Relaxed surfaces of PdPtSc7Bi7Sr16O48 (P1)

Miller indices refer to the conventional cell with roughly a = 11.5 Å, b = 11.6 Å, c = 8.2 Å, alpha = 89.9°, beta = 90.0°, gamma = 90.1°. A slab's termination, or an adsorbate's site, needn't be the most stable one. Unless it was free, the lattice is the bulk crystal's, which may come from another functional.

A (001) slab (14 Bi, 96 O, 2 Pd, 2 Pt, 14 Sc and 32 Sr atoms), relaxed in r2SCAN with the first 58 atoms held:
160
Lattice="11.5253 0 0 -0.0102 11.5861 0 0 0 30.0688" pbc="T T F"
O 10.314 1.675 13.494
O 9.85 4.6 13.517
O 4.56 7.501 13.527
O 10.308 7.5 13.535
O 4.099 10.381 13.489
O 9.862 10.404 13.535
O 4.549 1.702 13.571
O 4.1 4.588 13.585
Bi 5.766 0.03 13.838
Bi 11.523 0.032 13.833
Sc 2.879 2.928 13.842
Bi -0.005 5.822 13.842
Bi 5.761 5.816 13.84
Sc 2.879 8.702 13.821
Sc 8.64 8.715 13.836
Sc 8.638 2.926 13.85
O 1.652 1.239 14.076
O 7.44 1.246 14.144
O 1.2 4.142 14.117
O 7.43 7.049 14.129
O 1.181 9.95 14.118
O 6.974 9.939 14.132
O 6.987 4.156 14.203
O 1.654 7.05 14.202
O 5.358 0.115 15.879
O 11.078 0.213 15.943
Sr 5.648 2.783 15.938
O 3.139 2.95 15.914
O 9.149 3.005 15.892
Sr 2.829 5.536 15.94
Sr 8.6 5.619 15.872
O 5.33 5.947 15.876
O 11.102 5.888 15.89
Sr 0.05 8.509 15.866
Sr 5.777 8.547 15.879
O 9.083 8.85 15.875
O 3.277 8.898 15.888
Sr 2.847 11.495 15.879
Sr 8.596 11.451 15.891
Sr 0.168 2.738 15.976
O 1.703 1.228 17.589
O 7.433 1.276 17.611
O 7.025 4.183 17.57
O 1.624 7.112 17.565
O 7.404 7.074 17.603
O 1.155 10.006 17.555
O 7.012 9.984 17.602
O 1.294 4.191 17.708
Pd 0.027 0.069 17.938
Sc 5.742 0.077 17.918
Pt 2.855 2.921 17.936
Bi 8.656 2.927 17.911
Sc 0.02 5.803 17.924
Sc 5.745 5.805 17.903
Bi 2.875 8.735 17.929
Bi 8.647 8.728 17.903
O 4.117 4.483 18.125
O 4.466 1.686 18.164
O 9.103 8.915 7.645
O 5.3 0.264 7.703
O 2.908 2.891 7.745
O 9.162 2.913 7.704
O 5.227 5.942 7.683
O 11.245 5.897 7.709
O 3.096 8.887 7.695
O 11.342 0.158 7.802
Sr 8.862 5.536 7.847
Sr 5.572 8.394 7.847
Sr 5.371 2.719 7.947
Sr 2.848 5.447 7.932
Sr 0.011 8.402 7.857
Sr 2.902 11.498 7.903
Sr 8.902 11.498 7.909
Sr 0.17 2.64 7.992
O 6.972 4.09 9.311
O 7.441 6.996 9.3
O 1.664 7.037 9.444
O 6.923 9.881 9.366
O 7.503 1.165 9.476
O 1.073 9.913 9.49
Sc 5.744 0.026 9.622
O 1.733 1.142 9.572
O 1.239 4.119 9.619
Sc 5.736 5.752 9.605
Bi 8.632 2.886 9.709
Sc 0.02 5.767 9.711
Bi 8.617 8.698 9.655
Pd 0.03 0.035 9.794
Pt 2.808 2.88 9.803
Bi 2.851 8.714 9.758
O 4.058 4.462 9.919
O 4.462 1.697 10.024
O 9.821 4.595 10.014
O 4.548 7.492 10.018
O 10.303 7.494 9.98
O 4.057 10.391 10.026
O 9.838 10.5 10.044
O 10.447 1.706 10.094
O 8.247 8.628 11.719
Sr 8.649 0.233 11.823
Sr 2.967 0.306 11.768
O 8.214 2.829 11.752
O 2.59 2.898 11.815
Sr 0.075 3.116 11.836
Sr 5.624 3.086 11.766
O 0.393 5.75 11.809
O 6.137 5.664 11.772
Sr 2.909 5.888 11.767
Sr 8.659 5.992 11.798
O 2.449 8.545 11.783
Sr 5.709 8.932 11.788
Sr 11.467 8.916 11.773
O 0.474 11.449 11.785
O 6.14 11.535 11.785
O 10.267 7.481 18.239
O 10.393 1.692 18.345
O 9.892 4.551 18.291
O 4.485 7.456 18.255
O 4.115 10.357 18.276
O 9.889 10.46 18.285
O 6.134 0.018 19.947
Sr 2.975 0.299 19.942
O 2.607 2.938 19.942
Sr 5.623 3.087 19.95
O 6.137 5.728 19.926
O 0.504 11.479 19.867
Sr 8.655 0.208 20.026
O 8.205 2.852 19.963
Sr 0.052 3.128 20.034
O 0.395 5.838 19.955
Sr 2.92 5.902 19.97
Sr 8.674 5.984 20.041
O 2.438 8.612 19.975
O 8.254 8.701 19.966
Sr 5.701 8.89 20.036
Sr 11.452 8.889 19.997
O 10.202 1.61 21.648
O 4.443 1.626 21.735
O 4.212 4.52 21.708
O 9.981 4.515 21.709
O 4.414 7.395 21.683
O 10.176 7.416 21.724
O 4.184 10.316 21.693
O 9.952 10.325 21.668
Bi 0.029 0.071 21.903
Sc 2.824 2.993 21.913
Sc 8.549 2.979 21.932
Bi 5.79 5.857 21.946
Sc 2.785 8.768 21.931
Sc 8.563 8.783 21.943
Bi 5.794 0.074 21.972
Bi 0.034 5.882 21.973
O 1.594 1.355 22.09
O 1.263 4.241 22.18
O 7.022 4.235 22.228
O 7.366 7.136 22.165
O 1.2 10.02 22.209
O 6.988 10.009 22.212
O 7.406 1.307 22.257
O 1.602 7.14 22.31

A (001) slab (14 Bi, 96 O, 2 Pd, 2 Pt, 14 Sc and 32 Sr atoms), relaxed in r2SCAN with the first 57 atoms held:
160
Lattice="11.5253 0 0 -0.0102 11.5861 0 0 0 30.0455" pbc="T T F"
O 1.294 4.191 11.919
Pd 0.027 0.069 12.148
Sc 5.742 0.077 12.128
Pt 2.855 2.921 12.147
Bi 8.656 2.927 12.122
Sc 0.02 5.803 12.134
Sc 5.745 5.805 12.114
Bi 2.875 8.735 12.139
Bi 8.647 8.728 12.113
O 4.117 4.483 12.336
O 4.466 1.686 12.375
O 4.5 7.455 12.446
O 10.28 7.48 12.439
O 10.397 1.689 12.537
O 9.899 4.558 12.475
O 4.119 10.365 12.472
O 9.897 10.46 12.486
Sr 2.961 0.334 14.101
Sr 5.634 3.099 14.113
Sr 2.916 5.902 14.117
Sr 11.479 8.939 14.136
O 0.499 11.496 14.105
Sr 8.679 0.256 14.18
O 8.205 2.834 14.158
O 2.581 2.915 14.153
Sr 0.079 3.14 14.173
O 6.153 5.691 14.167
O 0.42 5.772 14.178
Sr 8.674 6.012 14.164
O 2.431 8.579 14.164
O 8.244 8.671 14.157
Sr 5.718 8.937 14.16
O 6.161 11.577 14.164
O 4.555 1.729 15.947
O 10.319 1.702 15.871
O 9.855 4.627 15.894
O 4.565 7.528 15.904
O 10.313 7.528 15.911
O 4.104 10.408 15.866
O 9.867 10.431 15.911
O 4.105 4.615 15.961
Bi 0.003 0.059 16.21
Bi 5.772 0.057 16.214
Sc 2.885 2.955 16.219
Sc 8.644 2.953 16.226
Bi 0.001 5.849 16.218
Bi 5.766 5.843 16.217
Sc 2.885 8.729 16.197
Sc 8.645 8.742 16.213
O 1.657 1.266 16.452
O 7.445 1.273 16.521
O 1.205 4.169 16.494
O 7.435 7.076 16.505
O 1.187 9.977 16.494
O 6.98 9.966 16.508
O 6.993 4.184 16.58
O 1.66 7.077 16.579
O 10.296 1.638 7.85
O 9.872 4.576 7.768
O 4.54 7.458 7.785
O 10.306 7.455 7.829
O 4.156 10.327 7.807
O 4.498 1.639 7.898
O 4.152 4.517 7.936
O 9.925 10.343 7.882
Bi 5.742 0.014 8.076
Bi 11.508 0.014 8.142
Sc 8.75 2.897 8.125
Bi 5.727 5.81 8.1
Bi 11.49 5.786 8.086
Sc 2.964 8.675 8.112
Sc 8.729 8.678 8.086
Sc 2.935 2.886 8.156
O 7.318 1.376 8.34
O 1.313 4.239 8.344
O 7.331 7.155 8.343
O 7.109 10.056 8.298
O 1.56 1.335 8.362
O 7.09 4.265 8.381
O 1.573 7.127 8.358
O 1.334 10.059 8.381
Sr 8.6 5.672 10.02
Sr 0.055 8.534 10.001
Sr 5.82 8.588 10.004
Sr 2.877 11.511 10.033
Sr 8.569 11.467 10.013
O 5.413 0.055 10.101
Sr 0.165 2.757 10.141
Sr 5.698 2.803 10.061
O 3.139 2.945 10.13
O 9.127 3.013 10.084
Sr 2.836 5.576 10.102
O 11.126 5.856 10.108
O 5.357 5.951 10.107
O 3.291 8.842 10.08
O 9.048 8.796 10.059
O 11.056 0.2 10.191
O 1.161 10 11.748
O 1.706 1.227 11.786
O 7.448 1.277 11.803
O 7.034 4.179 11.765
O 1.626 7.122 11.758
O 7.417 7.072 11.82
O 7.027 9.983 11.801
Sr 8.619 5.634 18.233
O 5.354 5.994 18.246
Sr 0.072 8.523 18.244
Sr 5.776 8.573 18.239
Sr 2.872 11.523 18.226
Sr 8.608 11.467 18.245
O 5.387 0.133 18.252
O 11.088 0.231 18.295
Sr 0.163 2.761 18.317
Sr 5.654 2.807 18.271
O 3.137 2.967 18.259
O 9.138 3.022 18.284
Sr 2.827 5.557 18.278
O 11.125 5.926 18.269
O 3.251 8.924 18.284
O 9.084 8.875 18.292
O 1.739 1.238 20.002
O 7.503 1.234 20.046
O 6.992 4.152 19.974
O 1.706 7.079 20.017
O 1.132 10.013 20.028
O 6.996 9.953 20.037
O 1.298 4.184 20.073
O 7.504 7.027 20.068
Pd 0.033 0.121 20.343
Pt 2.893 2.955 20.288
Bi 8.672 2.953 20.307
Sc 5.75 5.849 20.338
Bi 8.688 8.75 20.33
Bi 2.908 8.759 20.334
Sc 5.758 0.116 20.353
O 4.104 4.533 20.436
Sc 0.014 5.854 20.412
O 4.507 1.745 20.496
O 9.854 4.637 20.624
O 4.594 7.559 20.591
O 10.393 7.595 20.628
O 4.1 10.436 20.609
O 10.447 1.766 20.693
O 9.9 10.539 20.699
Sr 2.866 0.403 22.06
Sr 5.682 3.195 22.111
Sr 2.803 5.875 22.092
Sr 8.502 0.296 22.205
Sr 0.285 3.188 22.152
Sr 8.457 5.962 22.181
Sr 0.088 9.104 22.153
Sr 5.823 9.062 22.167
O 0.408 0.046 22.3
O 8.259 2.856 22.341
O 2.755 2.957 22.33
O 6.067 5.636 22.316
O 6.096 11.531 22.339
O 0.424 5.648 22.356
O 2.538 8.654 22.365
O 8.325 8.686 22.379

A (1-10) slab (14 Bi, 96 O, 2 Pd, 2 Pt, 14 Sc and 32 Sr atoms), relaxed in r2SCAN with the first 69 atoms held:
160
Lattice="8.1656 0 0 -0.0462 16.3351 0 0 0 30.2232" pbc="T T F"
O 0.277 0.345 11.932
O 4.29 12.027 11.921
O 4.377 3.819 11.96
O 7.85 3.771 11.956
O 3.706 8.45 11.974
O 0.339 8.486 11.959
Sr 2.069 10.409 11.981
O 7.863 11.943 11.959
Sr 1.998 14.414 12.028
Sr 2.019 2.169 12.148
Sr 2.014 6.316 12.076
O 2.034 4.361 13.661
O 4.403 6.16 13.749
O 7.822 6.151 13.676
O 2 12.505 13.656
O 4.377 14.326 13.731
O 7.771 14.316 13.696
O 6.108 0.453 13.796
O 6.079 8.582 13.767
Bi 4.085 0.024 13.997
Sc 8.143 0.032 14.015
Sc 4.068 4.115 14.039
Bi 8.152 4.108 14
Sc -0.017 8.194 13.997
Bi 4.044 8.192 14.016
Sc 4.039 12.267 13.959
Bi 8.125 12.272 14.002
O 1.998 15.953 14.163
O 0.352 2.069 14.312
O 3.715 2.054 14.253
O 6.112 3.861 14.349
O 2.026 7.783 14.308
O 0.271 10.231 14.332
O 3.738 10.224 14.313
O 6.075 12.032 14.328
Sr 6.093 10.075 15.92
Sr 6.062 14.217 15.875
Sr 6.053 2.009 16.027
O 0.257 4.451 16.04
Sr 6.098 5.968 15.962
O 0.249 12.604 16.048
O 3.848 4.36 16.078
O 4.456 7.843 16.125
O 7.79 7.899 16.067
Sr 2.014 10.394 16.136
O 3.719 12.554 16.05
O 7.8 16.033 16.053
O 4.342 16.121 16.052
Sr 2.085 2.319 16.215
Sr 1.99 14.44 16.184
Sr 2.11 6.179 16.301
O 2.069 8.404 17.644
O 2.025 0.264 17.7
O 7.894 2.089 17.781
O 4.396 10.186 17.762
O 7.821 10.237 17.768
O 4.268 2.165 17.876
O 6.079 4.364 17.895
O 6.06 12.624 17.854
Bi 8.154 0.048 18.094
Sc 4.052 0.078 18.098
Sc 8.145 4.128 18.086
Pt 4.073 4.161 18.081
Pd 4.063 8.177 18.086
Bi 8.124 8.212 18.084
Bi 4.016 12.294 18.096
Sc 8.116 12.297 18.092
O 2.051 3.934 18.258
O 1.99 11.894 18.316
O 3.773 4.163 7.846
Sr 6.042 1.69 7.935
O 0.383 4.237 7.886
O 7.911 7.822 7.863
O 4.459 8.198 7.873
O 3.951 12.4 7.871
O 0.258 12.466 7.866
O 4.37 16.069 7.918
O 7.766 16.142 7.86
Sr 5.985 6.326 8.011
Sr 5.923 10.276 8.026
Sr 1.958 2.344 8.058
Sr 1.897 6.163 8.105
Sr 2.079 10.571 8.131
Sr 6.055 14.234 8.073
Sr 2.106 14.191 8.226
O 2.107 0.225 9.401
O 2.01 8.487 9.507
O 7.801 2.03 9.614
O 7.823 10.216 9.612
O 4.449 1.953 9.657
O 6.084 4.477 9.686
O 6.066 12.489 9.743
Sc 8.131 4.109 9.842
Sc 4.023 8.239 9.841
O 4.268 10.321 9.769
Sc -0.034 12.259 9.834
Bi 0.031 0.013 9.891
Bi 4.052 4.084 9.907
Bi -0.015 8.188 9.898
Pt 4.076 12.294 9.911
Pd 4.048 16.289 9.881
O 3.698 6.146 10.055
O 2.06 12.065 10.073
O 2.03 3.653 10.168
O 0.337 6.127 10.197
O 0.22 14.322 10.185
O 3.685 14.301 10.22
O 6.01 15.988 10.249
O 6.096 7.916 10.26
Sr 6.09 1.945 11.814
Sr 6.04 10.196 11.801
O 3.71 0.301 11.901
Sr 6.109 5.99 11.897
Sr 6.024 14.044 11.854
O 0.212 6.201 18.425
O 0.244 14.34 18.42
O 3.706 14.331 18.381
O 3.71 6.173 18.452
O 6.068 16.221 18.49
O 6.023 7.959 18.559
Sr 6.032 2.073 20.004
O 3.683 8.56 20.023
Sr 6.038 10.135 20.034
O 3.719 0.306 20.11
O 7.908 3.816 20.119
O 4.278 3.935 20.091
Sr 6.046 5.961 20.09
O 0.21 8.561 20.119
O 7.794 12.004 20.127
Sr 6.078 14.273 20.148
O 0.336 0.363 20.155
Sr 2.085 2.257 20.187
O 4.332 12.043 20.158
Sr 2.018 6.196 20.258
Sr 1.99 14.464 20.324
Sr 1.976 10.36 20.371
O 6.108 0.178 21.837
O 4.168 6.182 21.837
O 2.015 4.265 21.899
O 8.008 6.165 21.875
O 6.079 8.326 21.858
O 1.986 12.435 21.918
O 4.168 14.342 21.861
O 7.986 14.347 21.874
Sc 0.037 0.131 22.111
Bi 4.052 0.074 22.118
Sc 4.102 4.094 22.069
Bi 8.12 4.1 22.136
Bi 4.033 8.218 22.068
Sc 8.139 8.243 22.085
Sc 4.103 12.282 22.134
Bi 8.072 12.284 22.144
O 3.875 2.102 22.293
O 6.095 4.038 22.346
O 2.006 7.979 22.267
O 3.859 10.239 22.291
O 0.16 10.257 22.385
O 2.001 16.081 22.435
O 0.206 2.101 22.47
O 6.071 12.22 22.525

A (110) slab (14 Bi, 96 O, 2 Pd, 2 Pt, 14 Sc and 32 Sr atoms), relaxed in r2SCAN with the first 73 atoms held:
160
Lattice="8.1656 0 0 -0.0308 16.3495 0 0 0 30.291" pbc="T T F"
O 3.773 14.244 11.945
O 2.08 3.68 11.958
O 3.894 6.097 11.972
O 6.125 7.914 11.978
O 2.054 11.85 11.982
Bi 0.033 4.018 12.214
Sc 4.114 4.057 12.207
Sc 0.025 8.104 12.215
Pt 4.119 8.1 12.182
Bi 0.013 12.194 12.217
Sc 4.093 12.152 12.221
Sc 0.004 16.285 12.213
Bi 4.07 16.289 12.216
O 2.097 8.275 12.409
O 4.423 1.976 12.492
O 7.896 1.972 12.539
O 6.158 4.365 12.462
O 4.344 10.112 12.451
O 7.917 10.15 12.535
O 6.129 12.519 12.459
O 2.074 0.157 12.617
Sr 2.131 6.224 14.014
Sr 2.065 2.156 14.143
Sr 2.123 10.164 14.07
Sr 2.068 14.319 14.107
O 4.314 7.883 14.177
O 0.398 4.319 14.254
O 3.761 4.26 14.268
Sr 6.099 6.034 14.323
O 7.94 7.788 14.252
Sr 6.087 9.937 14.272
O 0.325 12.514 14.26
O 3.791 12.495 14.267
O 4.45 15.944 14.323
O 7.875 15.95 14.272
Sr 6.126 1.791 14.367
Sr 6.147 14.101 14.424
O 6.154 3.794 15.867
O 6.133 11.94 15.906
O 0.323 1.93 15.966
O 3.76 1.878 15.977
O 0.393 10.132 15.992
O 3.76 10.147 16.029
O 2.071 7.697 16.077
O 2.123 15.816 16.104
Sc 0.023 4.012 16.29
Bi 4.131 3.993 16.298
Bi 0.035 8.09 16.295
Sc 4.098 8.095 16.265
Sc 0.037 12.168 16.295
Bi 4.098 12.187 16.297
Bi 0.013 16.255 16.298
Pd 4.117 16.257 16.334
O 4.434 6.047 16.546
O 6.151 8.467 16.468
O 6.104 0.364 16.557
O 7.892 6.048 16.634
O 7.844 14.236 16.601
O 2.091 4.158 16.704
O 2.08 12.477 16.708
O 4.51 14.294 16.657
Sr 2.091 2.014 18.232
Sr 2.083 6.17 18.228
Sr 2.068 10.237 18.163
O 0.291 0.217 18.321
O 3.804 0.268 18.34
O 4.47 3.717 18.329
O 7.863 3.682 18.339
O 0.328 8.394 18.347
O 3.803 8.366 18.337
O 7.876 11.836 18.336
O 4.457 11.909 18.328
Sr 2.164 14.462 18.322
O 6.134 4.025 7.723
O 6.114 12.026 7.758
O 0.18 1.991 7.936
O 0.306 10.17 7.871
O 2.029 16.054 7.936
O 3.944 2.007 8.01
O 3.629 10.076 7.989
O 2.109 7.709 8.072
Bi 0.002 8.145 8.141
Sc 8.106 4.017 8.175
Bi 4.148 4.058 8.166
Bi 4.116 12.139 8.163
Sc 8.081 12.141 8.168
Bi 0.003 16.305 8.184
Sc 4.047 16.321 8.186
Pd 4.066 8.137 8.272
O 6.145 0.033 8.438
O 2.078 4.194 8.408
O 2.044 12.327 8.419
O 4.209 14.222 8.398
O 8.034 14.239 8.435
O 8.062 6.075 8.491
O 6.046 8.267 8.609
O 4.251 6.152 8.664
Sr 2.068 2.082 9.928
Sr 1.989 10.222 10.006
Sr 2.052 14.324 9.992
O 7.878 3.738 10.136
Sr 2.086 6.23 10.087
O 7.847 11.91 10.14
O 0.326 0.248 10.198
O 3.796 0.203 10.154
Sr 6.137 1.871 10.234
O 4.458 3.794 10.175
O 0.193 8.436 10.17
O 4.43 11.959 10.178
Sr 6.107 14.124 10.172
Sr 6.164 6.04 10.269
O 3.774 8.575 10.304
Sr 6.072 10.014 10.393
O 0.295 6.052 11.887
O 0.299 14.232 11.877
O 6.106 16.061 11.853
Sr 6.149 5.871 18.421
Sr 6.163 10.003 18.483
Sr 6.163 14.114 18.488
Sr 6.113 1.81 18.56
O 2.084 3.6 20.128
O 0.399 6.026 20.133
O 6.145 7.783 20.07
O 2.099 11.794 20.117
O 0.363 14.201 20.099
O 3.748 6.026 20.151
O 3.861 14.272 20.17
O 6.085 16.026 20.175
Bi 0.044 3.975 20.393
Bi 4.097 8.077 20.414
Bi 0.041 12.15 20.39
Sc 4.148 12.201 20.447
Pt 4.091 16.254 20.361
Sc 4.134 3.976 20.459
Sc 0.064 8.064 20.479
Sc 0.046 16.233 20.478
O 2.133 0.12 20.611
O 4.392 1.884 20.597
O 7.898 1.926 20.644
O 6.164 4.353 20.589
O 7.837 10.106 20.638
O 6.178 12.574 20.586
O 4.468 10.129 20.69
O 2.086 8.367 20.848
Sr 2.232 2.112 22.134
Sr 2.136 14.286 22.124
Sr 2.122 5.986 22.193
Sr 2.197 10.474 22.229
Sr 6.02 14.327 22.238
Sr 6.149 1.569 22.268
Sr 6.205 6.052 22.342
O 3.786 4.105 22.421
O 0.328 4.17 22.44
O 7.806 7.856 22.45
Sr 6.237 9.751 22.39
O 0.395 12.302 22.43
O 3.795 12.423 22.416
O 7.821 16.025 22.434
O 4.233 16.113 22.357
O 4.447 7.834 22.474

A (100) slab (7 Bi, 48 O, 1 Pd, 1 Pt, 7 Sc and 16 Sr atoms), relaxed in r2SCAN with the first 32 atoms held:
80
Lattice="8.1656 0 0 -0.0385 11.5861 0 0 0 26.5449" pbc="T T F"
O 6.116 3.067 11.376
O 6.086 8.731 11.522
Sr 2.052 0.138 11.798
Bi 4.092 2.905 11.822
Sc 8.15 2.924 11.829
Sr 2.093 6.097 11.774
Sc -0.013 8.698 11.824
Pt 4.081 8.719 11.797
Sr 6.06 5.744 11.86
Sr 6.027 11.312 11.899
O 2.058 8.683 12.082
O 2.052 2.735 12.226
O 7.902 7.039 13.046
O 7.825 1.245 13.05
O 4.431 1.277 13.067
O 4.275 7.159 13.06
O 4.396 4.187 13.446
O 4.305 9.956 13.407
O 7.854 4.125 13.509
O 7.878 9.925 13.493
O 2.032 5.688 14.276
O 2.016 11.52 14.299
Sr 6.049 8.549 14.575
Sr 2.084 8.852 14.591
Bi 0.013 0.012 14.709
Sr 6.116 2.712 14.664
Sr 2.044 3.088 14.725
Bi -0.004 5.813 14.708
Sc 4.06 5.837 14.69
Sc 4.055 11.565 14.681
O 6.129 0.073 15.109
O 6.112 5.958 15.096
O 8.123 3.971 7.9
O 8.007 9.75 7.874
O 4.123 3.913 8
O 4.159 9.794 8.048
O 2.096 0.059 8.588
Sr 2.129 2.732 8.583
O 2.048 6.158 8.554
Sr 6.046 2.772 8.885
Sc 4.03 5.545 8.926
Sr 2.068 8.756 8.944
Bi 0.055 5.663 8.978
O 6.121 6.009 9.037
Sr 6.051 8.575 9.043
Bi -0.032 11.42 8.969
Pd 4.028 11.385 9.072
O 6.059 0.143 9.296
O 0.161 1.691 9.903
O 0.127 7.489 10.035
O 3.789 1.662 10.118
O 3.91 7.532 10.208
O 0.281 4.668 10.738
O 3.825 4.676 10.715
O 0.191 10.421 10.707
O 3.84 10.45 10.868
O 0.216 1.807 15.778
O 3.853 1.754 15.792
O 0.266 7.608 15.752
O 3.799 7.551 15.809
O 0.248 4.6 16.379
O 0.232 10.407 16.396
O 3.859 4.585 16.453
O 3.841 10.369 16.464
Bi 4.037 2.78 17.542
O 6.111 3.164 17.474
Sc 0.032 8.472 17.54
O 6.088 8.93 17.464
Sc 0.031 2.67 17.581
Sr 6.147 5.733 17.615
Bi 4.005 8.578 17.556
Sr 6.136 11.487 17.621
Sr 1.97 5.744 17.863
Sr 1.953 11.533 17.87
O 2.045 3.163 18.037
O 2.029 8.977 18.092
O 8.093 1.031 18.494
O 8.083 6.828 18.462
O 4.167 1.094 18.622
O 4.136 6.883 18.624

A (-111) slab (14 Bi, 96 O, 2 Pd, 2 Pt, 14 Sc and 32 Sr atoms), relaxed in r2SCAN with the first 64 atoms held:
160
Lattice="14.1292 0 0 -4.7096 13.3457 0 0 0 26.7308" pbc="T T F"
O 8.213 1.779 11.468
O -1.146 8.407 11.458
Sr 5.949 3.231 11.753
Sr 8.246 6.616 11.848
O 6.222 8.159 11.842
Sr -1.19 13.216 11.809
Sc 7.109 0.038 11.874
Bi 0.028 0.055 11.896
Sr 10.618 0.146 11.871
O 1.559 1.486 11.877
Sc 2.381 3.395 11.894
Bi 9.447 3.396 11.907
O 3.207 5.333 11.91
Bi 4.73 6.737 11.898
Sc -2.351 6.758 11.926
Sr 10.563 9.884 11.923
Bi 0.028 10.067 11.881
Sc 7.092 10.07 11.903
O 7.943 11.964 11.936
Sr -1.194 3.562 12.009
Sr 1.232 6.919 11.991
Sr 3.62 10.261 11.957
O 10.658 5.03 12.33
O 1.25 11.693 12.32
O 13 1.299 13.118
O 7.83 4.156 13.139
O -0.825 5.976 13.106
O 3.55 7.953 13.085
O -1.497 10.827 13.083
O 3.907 12.637 13.102
O 3.922 2.808 13.18
O 8.501 9.319 13.248
O 10.254 2.307 13.483
O 1.195 3.859 13.55
O 10.882 7.686 13.542
O 0.837 9.026 13.499
O 5.883 10.529 13.545
O 6.255 1.004 13.56
O -3.856 12.561 13.617
O 5.586 5.906 13.703
O 8.294 6.732 14.294
O 3.546 0.082 14.358
Sr 1.224 1.596 14.691
Sr 3.538 4.916 14.734
Sr 6.112 8.258 14.676
Sr 8.268 11.461 14.711
Sc 11.8 1.739 14.767
Bi 4.737 1.75 14.771
O 12.607 3.679 14.758
Bi 0.034 5.083 14.789
Pd 7.126 5.104 14.803
Sr 10.649 5.378 14.844
O 1.579 6.491 14.772
Sc 2.39 8.412 14.801
Pt 9.438 8.388 14.805
O 3.19 10.346 14.792
Sc -2.346 11.73 14.771
Bi 4.744 11.752 14.793
O 6.308 13.145 14.827
Sr 8.217 1.921 14.885
Sr -1.287 8.538 14.89
Sr 1.229 11.913 14.853
O 10.58 10.026 15.085
O 5.976 3.458 15.272
O 6.071 0.527 7.87
O 1.511 4.184 7.874
O 10.864 7.258 7.876
O 5.481 6.041 8.039
O 0.956 9.315 8.041
O 6.126 10.766 7.952
O 10.142 2.669 8.091
O -4.018 12.759 8.115
O 3.591 10.052 8.603
O 12.911 3.386 8.663
Sr 10.584 4.918 8.798
Sr 5.866 8.395 8.759
Sr 1.377 11.598 8.84
Sr 8.267 1.473 8.905
Sr 1.122 1.729 8.905
O 8.032 6.928 8.891
O 3.243 0.303 8.985
Bi 4.84 1.623 9.029
Sc 11.558 1.833 9.032
O 6.272 3.167 9.047
Bi 0.083 4.955 9.044
Sc 6.84 5.182 9.003
Sr 3.462 5.305 9.023
Bi 9.578 8.306 9.016
Sr -1.118 8.355 8.954
O -3.177 9.883 9.026
Sc -2.632 11.881 9.016
Sr 8.063 11.89 9.046
Pd 2.321 8.545 9.118
Pt 4.802 11.55 9.1
O 5.886 13.272 9.215
O 1.169 6.812 9.373
O 3.55 2.952 10.032
O -1.499 5.888 10.023
O 3.922 7.598 10.113
O 8.228 9.559 10.058
O 13.254 0.872 10.187
O -0.689 11.021 10.163
O 3.271 12.464 10.222
O 8.626 4.475 10.317
O 0.851 4.144 10.739
O 5.544 0.863 10.787
O 10.989 2.549 10.808
O 5.978 5.514 10.804
O 10.277 7.569 10.784
O 5.586 11.052 10.796
O 1.71 9.178 10.859
O -3.378 12.152 10.857
O 8.657 4.275 15.803
O 3.188 2.589 15.867
O -1.204 6.301 15.901
O 3.985 7.75 15.899
O -0.833 10.882 15.882
O 3.483 12.989 15.891
O 13.338 1.137 15.989
O 8.005 9.162 15.956
O 5.561 0.787 16.433
O 10.373 7.512 16.39
O 0.932 4.244 16.52
O 6.387 6.023 16.52
O 5.626 10.848 16.504
O 10.624 2.268 16.649
O 1.277 8.926 16.647
O -3.206 12.579 16.62
O 3.661 5.091 17.418
O 8.249 11.777 17.408
Bi -0.064 0.196 17.637
Bi 9.303 3.535 17.645
Sr 1.251 6.581 17.646
Bi 4.681 6.899 17.595
Sr -3.485 10.044 17.634
Sr 5.994 13.229 17.608
O 7.949 1.947 17.654
Sc 2.594 3.231 17.668
Sr -1.153 3.406 17.731
O 10.826 4.925 17.695
Sc -2.065 6.61 17.69
O -1.394 8.561 17.669
Sc 7.342 9.894 17.668
Sr 3.553 10.111 17.736
Bi -0.081 10.178 17.65
O 1.429 11.595 17.683
Sc 2.649 13.3 17.684
Sr 5.928 3.489 17.768
Sr 8.379 6.914 17.792
Sr 3.57 0.18 17.88
O 1.331 1.662 18.061
O 6.115 8.248 18.138
O 4.012 2.426 18.623
O -0.715 5.684 18.617
O 4.007 12.391 18.605
O 3.239 7.726 18.721
O 8.748 9.13 18.676
O 12.652 1.03 18.788
O 8.051 4.598 18.784
O -1.355 11.208 18.801
